Relaxed surfaces of Cr2WO6 (P42/mnm)

Miller indices refer to the conventional cell with roughly a = 4.6 Å, c = 8.9 Å. A slab's termination, or an adsorbate's site, needn't be the most stable one. Unless it was free, the lattice is the bulk crystal's, which may come from another functional.

A (001) slab with CO added as an adsorbate (1 C, 8 Cr, 25 O and 4 W atoms), relaxed in r2SCAN+U with the first 12 atoms held:
38
Lattice="4.5872 4.5872 0 -4.5872 4.5872 0 0 0 22.119" pbc="T T F"
O 0.949 3.639 6.189
O -0.957 5.539 6.192
O 3.63 5.537 6.19
O 0.948 8.225 6.191
Cr 2.291 2.295 6.329
Cr 2.289 6.881 6.329
W -0.004 4.587 7.463
W 4.583 4.589 7.463
O 1.364 1.374 7.613
O -1.373 3.215 7.613
O 3.214 3.216 7.615
O 1.365 5.96 7.614
O -3.707 3.706 8.988
O 0.877 3.709 8.986
O -0.888 5.47 8.984
O 3.705 5.465 8.991
Cr 2.289 2.295 9.134
Cr 2.291 6.88 9.133
Cr -0.007 4.592 10.479
Cr 0.004 9.167 10.497
O 1.406 1.413 10.626
O -1.41 3.171 10.631
O 3.171 3.177 10.626
O 1.413 5.996 10.631
O 0.913 3.672 11.993
O -0.93 5.513 12.002
O 3.675 5.495 12.033
O 0.932 8.24 12.015
W 2.285 2.298 12.147
W 2.321 6.852 12.144
Cr -0.004 4.59 13.281
Cr 0.039 9.132 13.349
O 1.329 1.364 13.417
O -1.348 3.246 13.433
O 3.22 3.253 13.416
O 1.338 5.934 13.434
C -3.607 3.607 15.029
O -3.197 3.202 15.996

A (001) slab with H2O added as an adsorbate (8 Cr, 2 H, 25 O and 4 W atoms), relaxed in r2SCAN+U with the first 12 atoms held:
39
Lattice="4.5872 4.5872 0 -4.5872 4.5872 0 0 0 22.119" pbc="T T F"
O 0.949 3.639 6.189
O -0.957 5.539 6.192
O 3.63 5.537 6.19
O 0.948 8.225 6.191
Cr 2.291 2.295 6.329
Cr 2.289 6.881 6.329
W -0.004 4.587 7.463
W 4.583 4.589 7.463
O 1.364 1.374 7.613
O -1.373 3.215 7.613
O 3.214 3.216 7.615
O 1.365 5.96 7.614
O -3.709 3.71 8.984
O 0.882 3.707 8.989
O -0.885 5.464 8.991
O 3.698 5.466 8.983
Cr 2.291 2.294 9.126
Cr 2.289 6.882 9.137
Cr 0.007 4.582 10.504
Cr 4.576 4.583 10.478
O 1.403 1.406 10.631
O -1.41 3.176 10.626
O 1.41 6 10.627
O -1.413 7.757 10.635
O 0.929 3.649 12.014
O -0.92 5.511 12.035
O 3.664 5.504 11.999
O 0.911 8.248 11.989
W -2.279 6.838 12.121
W -2.292 2.296 12.156
Cr -0.009 9.155 13.282
O 1.333 1.334 13.442
O -1.351 3.237 13.422
Cr 0.043 4.552 13.371
O 1.345 5.948 13.415
O 3.217 3.243 13.471
H 1.958 3.623 14.574
H 0.792 2.694 14.819
O 1.024 3.635 14.917

A (001) slab with H2O added as an adsorbate (8 Cr, 2 H, 25 O and 4 W atoms), relaxed in r2SCAN+U with the first 12 atoms held:
39
Lattice="4.5872 4.5872 0 -4.5872 4.5872 0 0 0 22.119" pbc="T T F"
O 0.949 3.639 6.189
O -0.957 5.539 6.192
O 3.63 5.537 6.19
O 0.948 8.225 6.191
Cr 2.291 2.295 6.329
Cr 2.289 6.881 6.329
W -0.004 4.587 7.463
W 4.583 4.589 7.463
O 1.364 1.374 7.613
O -1.373 3.215 7.613
O 3.214 3.216 7.615
O 1.365 5.96 7.614
O -0.877 0.887 8.989
O 0.869 3.705 8.99
O -0.883 5.474 8.985
O 0.874 8.286 8.987
Cr -2.294 2.294 9.141
Cr 2.288 2.296 9.144
Cr -4.584 4.587 10.474
Cr -0.015 4.58 10.485
O -1.47 3.21 10.643
O 3.176 3.203 10.624
O -3.157 5.985 10.634
O 1.412 6.004 10.648
H -0.151 1.819 11.88
O -0.793 1.091 12.012
O 0.859 3.593 11.975
O -0.87 5.538 12.033
O 0.822 8.302 12.093
W -2.225 6.895 12.189
W 2.112 7.002 12.175
Cr 0.011 4.529 13.304
O -1.386 3.261 13.395
O 3.186 3.357 13.406
O 1.368 5.871 13.398
O -3.186 5.976 13.421
Cr -0.017 0.09 13.585
O 0.046 0.047 15.384
H 3.977 4.061 15.798

A (001) slab with H2O added as an adsorbate (8 Cr, 2 H, 25 O and 4 W atoms), relaxed in r2SCAN+U with the first 12 atoms held:
39
Lattice="4.5872 4.5872 0 -4.5872 4.5872 0 0 0 22.119" pbc="T T F"
O 0.949 3.639 6.189
O -0.957 5.539 6.192
O 3.63 5.537 6.19
O 0.948 8.225 6.191
Cr 2.291 2.295 6.329
Cr 2.289 6.881 6.329
W -0.004 4.587 7.463
W 4.583 4.589 7.463
O 1.364 1.374 7.613
O -1.373 3.215 7.613
O 3.214 3.216 7.615
O 1.365 5.96 7.614
O 0.881 3.705 8.989
O -0.883 5.465 8.99
O 3.701 5.469 8.984
O 0.878 8.296 8.984
Cr 2.291 2.293 9.125
Cr 2.289 6.882 9.137
Cr 0.005 4.579 10.503
Cr 4.582 4.588 10.477
O -1.413 3.175 10.625
O -3.178 5.995 10.631
O 1.408 5.998 10.625
O -1.41 7.761 10.631
O 0.932 3.654 12.016
O -0.925 5.508 12.034
O 3.665 5.505 11.997
O 0.917 8.254 11.989
W -2.267 6.848 12.118
W 2.292 6.879 12.155
Cr 0 9.166 13.277
O -1.358 3.239 13.415
Cr 0.038 4.547 13.371
O 1.343 5.943 13.415
O 1.331 1.356 13.452
O 3.228 3.25 13.455
H 0.876 2.645 14.656
H 1.938 3.704 14.659
O 0.991 3.591 14.906

A (001) slab (8 Cr, 24 O and 4 W atoms), relaxed in r2SCAN+U with the first 12 atoms held:
36
Lattice="4.5872 4.5872 0 -4.5872 4.5872 0 0 0 22.119" pbc="T T F"
O 0.949 3.639 6.189
O -0.957 5.539 6.192
O 3.63 5.537 6.19
O 0.948 8.225 6.191
Cr 2.291 2.295 6.329
Cr 2.289 6.881 6.329
W -0.004 4.587 7.463
W 4.583 4.589 7.463
O 1.364 1.374 7.613
O -1.373 3.215 7.613
O 3.214 3.216 7.615
O 1.365 5.96 7.614
O 0.877 3.708 8.987
O -0.887 5.469 8.987
O 3.701 5.469 8.987
O 0.878 8.295 8.987
Cr 2.29 2.295 9.137
Cr 2.289 6.882 9.137
Cr -0.004 4.588 10.483
Cr 4.582 4.588 10.483
O 1.408 1.413 10.632
O -1.417 3.176 10.632
O 3.171 3.175 10.632
O 1.407 6.002 10.632
O 0.918 3.666 12.005
O -0.927 5.51 12.008
O 3.66 5.511 12.005
O 0.917 8.254 12.008
W 2.289 2.294 12.157
W 2.289 6.883 12.157
Cr -0.003 4.588 13.292
Cr 4.58 4.589 13.292
O 1.336 1.345 13.428
O -1.346 3.245 13.427
O 3.238 3.246 13.428
O 1.339 5.931 13.428
